Relaxed structures from a DFT study of the reaction SiH2Cl2(g) → SiH2Cl* + Cl* (dissociative adsorption; SiH2Cl goes to the N atom and Cl to the Ga atom) at two bonded surface atoms (bare Ga and bare N) on clean GaN(11-20)

They can include metastable forms, forms that only their symmetry keeps from distorting, and reference structures, such as a clean host or a free molecule. Many lattices were held, and may come from another functional. Learned potentials proposed many of the starting structures, and made any amorphous part.

A slab (2 Cl, 40 Ga, 18 H, 40 N and 1 Si atoms), relaxed in r2SCAN+rVV10 with the first 32 atoms held:
101
Lattice="11.0051 0 0 0 10.3482 0 0 0 25" pbc="T T F"
H 3.844 2.071 6
H 9.347 2.071 6
H 1.658 4.658 6
H 7.161 4.658 6
H 3.844 7.245 6
H 9.347 7.245 6
H 1.658 9.832 6
H 7.161 9.832 6
H 1.394 2.281 6.458
H 6.897 2.281 6.458
H 4.109 4.868 6.458
H 9.611 4.868 6.458
H 1.394 7.455 6.458
H 6.897 7.455 6.458
H 4.109 10.042 6.458
H 9.611 10.042 6.458
Ga 0.917 0 7.284
Ga 6.42 0 7.284
N 0.917 1.949 7.284
N 6.42 1.949 7.284
Ga 4.585 2.587 7.284
Ga 10.088 2.587 7.284
N 4.585 4.536 7.284
N 10.088 4.536 7.284
Ga 0.917 5.174 7.284
Ga 6.42 5.174 7.284
N 0.917 7.123 7.284
N 6.42 7.123 7.284
Ga 4.585 7.761 7.284
Ga 10.088 7.761 7.284
N 4.585 9.71 7.284
N 10.088 9.71 7.284
Ga 3.647 0.028 8.87
Ga 9.149 0.026 8.873
N 3.689 1.977 8.898
N 9.19 1.973 8.894
Ga 1.854 2.616 8.873
Ga 7.357 2.619 8.874
N 1.816 4.563 8.897
N 7.306 4.565 8.91
Ga 3.651 5.199 8.876
Ga 9.143 5.199 8.876
N 3.687 7.145 8.895
N 9.19 7.146 8.893
Ga 1.852 7.787 8.874
Ga 7.357 7.784 8.873
N 1.815 9.735 8.893
N 7.317 9.732 8.891
Ga 0.9 0.031 10.463
Ga 6.416 0.03 10.465
N 0.933 1.983 10.46
N 6.445 1.982 10.464
Ga 4.608 2.608 10.469
Ga 10.095 2.616 10.47
N 4.581 4.561 10.481
N 10.059 4.567 10.468
Ga 0.892 5.205 10.468
Ga 6.423 5.206 10.518
N 0.928 7.156 10.461
N 6.435 7.153 10.458
Ga 4.602 7.796 10.459
Ga 10.091 7.789 10.47
N 4.569 9.747 10.461
N 10.068 9.742 10.463
Ga 3.647 5.219 12.045
Ga 3.646 0.022 12.098
Ga 9.158 0.021 12.113
N 3.663 1.981 12.079
N 9.18 1.969 12.085
Ga 1.835 2.616 12.102
Ga 7.361 2.616 12.114
N 1.841 4.564 12.069
N 7.305 4.561 12.139
Ga 9.151 5.188 12.127
N 3.658 7.146 12.069
N 9.17 7.136 12.084
Ga 1.834 7.794 12.103
Ga 7.34 7.761 12.111
N 1.827 9.739 12.075
N 7.345 9.712 12.064
Ga 6.257 0.11 13.443
Ga 4.772 7.92 13.43
Ga 0.736 0.153 13.468
Ga 4.751 2.601 13.509
Ga 10.265 2.741 13.478
Ga 0.77 5.325 13.491
Ga 10.263 7.906 13.467
N 6.447 1.923 13.632
N 6.41 7.138 13.648
N 0.94 1.967 13.67
N 4.534 4.548 13.691
N 10.101 4.554 13.658
N 0.942 7.152 13.669
N 4.558 9.732 13.657
N 10.07 9.722 13.67
Ga 6.464 5.279 13.759
H 2.195 4.83 14.971
Si 3.674 4.621 15.168
Cl 7.114 4.537 15.702
Cl 3.74 2.648 15.885
H 4.141 5.556 16.203

A slab (2 Cl, 40 Ga, 18 H, 40 N and 1 Si atoms), relaxed in r2SCAN+rVV10 with the first 32 atoms held:
101
Lattice="11.0051 0 0 0 10.3482 0 0 0 25" pbc="T T F"
H 3.844 2.071 6
H 9.347 2.071 6
H 1.658 4.658 6
H 7.161 4.658 6
H 3.844 7.245 6
H 9.347 7.245 6
H 1.658 9.832 6
H 7.161 9.832 6
H 1.394 2.281 6.458
H 6.897 2.281 6.458
H 4.109 4.868 6.458
H 9.611 4.868 6.458
H 1.394 7.455 6.458
H 6.897 7.455 6.458
H 4.109 10.042 6.458
H 9.611 10.042 6.458
Ga 0.917 0 7.284
Ga 6.42 0 7.284
N 0.917 1.949 7.284
N 6.42 1.949 7.284
Ga 4.585 2.587 7.284
Ga 10.088 2.587 7.284
N 4.585 4.536 7.284
N 10.088 4.536 7.284
Ga 0.917 5.174 7.284
Ga 6.42 5.174 7.284
N 0.917 7.123 7.284
N 6.42 7.123 7.284
Ga 4.585 7.761 7.284
Ga 10.088 7.761 7.284
N 4.585 9.71 7.284
N 10.088 9.71 7.284
Ga 3.649 0.024 8.875
Ga 9.147 0.026 8.876
N 3.687 1.971 8.894
N 9.189 1.976 8.898
Ga 1.856 2.611 8.872
Ga 7.353 2.616 8.875
N 1.814 4.558 8.893
N 7.316 4.562 8.899
Ga 3.65 5.201 8.874
Ga 9.148 5.203 8.878
N 3.687 7.146 8.892
N 9.195 7.148 8.896
Ga 1.856 7.788 8.871
Ga 7.358 7.784 8.876
N 1.813 9.735 8.895
N 7.316 9.733 8.894
Ga 0.901 0.027 10.466
Ga 6.407 0.025 10.469
N 0.93 1.979 10.462
N 6.436 1.977 10.461
Ga 4.593 2.61 10.47
Ga 10.098 2.608 10.47
N 4.561 4.561 10.464
N 10.076 4.563 10.49
Ga 0.91 5.214 10.454
Ga 6.4 5.201 10.481
N 0.935 7.16 10.461
N 6.434 7.151 10.459
Ga 4.596 7.787 10.467
Ga 10.098 7.8 10.476
N 4.564 9.74 10.465
N 10.064 9.753 10.472
Ga 3.652 0.014 12.116
Ga 9.152 0.007 12.133
N 3.66 1.962 12.081
N 9.168 1.983 12.102
Ga 1.844 2.589 12.104
Ga 7.331 2.609 12.112
N 1.829 4.536 12.066
N 7.325 4.554 12.082
Ga 3.675 5.193 12.118
Ga 9.117 5.225 12.069
N 3.662 7.137 12.071
N 9.176 7.151 12.064
Ga 1.846 7.797 12.106
Ga 7.343 7.771 12.113
N 1.823 9.741 12.083
N 7.333 9.723 12.078
Ga 0.811 5.353 13.418
Ga 0.717 0.13 13.468
Ga 6.222 0.118 13.461
Ga 4.75 2.732 13.47
Ga 10.247 2.71 13.488
Ga 4.769 7.882 13.46
N 6.409 1.928 13.642
Ga 6.295 5.281 13.58
N 0.935 7.149 13.649
Ga 10.196 7.857 13.573
N 0.915 1.964 13.671
N 4.573 4.545 13.665
N 10.058 4.6 13.739
N 6.441 7.125 13.664
N 4.55 9.696 13.669
N 10.058 9.705 13.688
H 9.398 6.715 14.726
Cl 7.651 4.269 15.427
Si 9.524 5.328 15.427
H 10.623 4.597 16.101
Cl 9.072 6.443 17.209

A slab (2 Cl, 40 Ga, 18 H, 40 N and 1 Si atoms), relaxed in r2SCAN+rVV10 with the first 32 atoms held:
101
Lattice="11.0051 0 0 0 10.3482 0 0 0 25" pbc="T T F"
H 3.844 2.071 6
H 9.347 2.071 6
H 1.658 4.658 6
H 7.161 4.658 6
H 3.844 7.245 6
H 9.347 7.245 6
H 1.658 9.832 6
H 7.161 9.832 6
H 1.394 2.281 6.458
H 6.897 2.281 6.458
H 4.109 4.868 6.458
H 9.611 4.868 6.458
H 1.394 7.455 6.458
H 6.897 7.455 6.458
H 4.109 10.042 6.458
H 9.611 10.042 6.458
Ga 0.917 0 7.284
Ga 6.42 0 7.284
N 0.917 1.949 7.284
N 6.42 1.949 7.284
Ga 4.585 2.587 7.284
Ga 10.088 2.587 7.284
N 4.585 4.536 7.284
N 10.088 4.536 7.284
Ga 0.917 5.174 7.284
Ga 6.42 5.174 7.284
N 0.917 7.123 7.284
N 6.42 7.123 7.284
Ga 4.585 7.761 7.284
Ga 10.088 7.761 7.284
N 4.585 9.71 7.284
N 10.088 9.71 7.284
Ga 3.647 0.026 8.873
Ga 9.15 0.026 8.875
N 3.687 1.972 8.894
N 9.19 1.973 8.893
Ga 1.855 2.614 8.874
Ga 7.356 2.615 8.873
N 1.815 4.561 8.894
N 7.316 4.562 8.898
Ga 3.65 5.201 8.875
Ga 9.15 5.2 8.876
N 3.688 7.148 8.895
N 9.191 7.147 8.895
Ga 1.854 7.786 8.875
Ga 7.357 7.785 8.877
N 1.814 9.733 8.895
N 7.316 9.733 8.896
Ga 0.904 0.03 10.465
Ga 6.405 0.026 10.467
N 0.937 1.981 10.466
N 6.435 1.979 10.464
Ga 4.594 2.617 10.465
Ga 10.1 2.617 10.465
N 4.568 4.567 10.465
N 10.069 4.569 10.468
Ga 0.906 5.203 10.465
Ga 6.408 5.203 10.477
N 0.935 7.155 10.467
N 6.439 7.155 10.47
Ga 4.598 7.79 10.467
Ga 10.099 7.79 10.468
N 4.565 9.742 10.466
N 10.068 9.742 10.468
Ga 3.651 0.02 12.112
Ga 9.151 0.022 12.11
N 3.672 1.967 12.081
N 9.173 1.969 12.07
Ga 1.849 2.609 12.115
Ga 7.352 2.611 12.098
N 1.834 4.556 12.076
N 7.334 4.556 12.089
Ga 3.657 5.196 12.112
Ga 9.156 5.195 12.116
N 3.671 7.144 12.078
N 9.174 7.144 12.084
Ga 1.85 7.784 12.111
Ga 7.349 7.776 12.123
N 1.828 9.731 12.079
N 7.33 9.728 12.084
Ga 0.734 0.149 13.458
Ga 6.232 0.143 13.463
Ga 4.76 2.742 13.458
Ga 10.261 2.728 13.467
Ga 0.741 5.326 13.452
Ga 6.264 5.299 13.514
Ga 4.77 7.901 13.458
Ga 10.268 7.912 13.463
N 0.936 1.961 13.673
N 6.441 1.964 13.672
N 4.563 4.552 13.665
N 10.078 4.55 13.673
N 0.938 7.14 13.673
N 6.441 7.131 13.683
N 4.562 9.718 13.674
N 10.062 9.727 13.678
H 8.826 2.112 14.843
Cl 7.277 4.428 15.879
Si 8.218 2.603 16.103
Cl 6.975 1.191 16.863
H 9.27 2.866 17.097
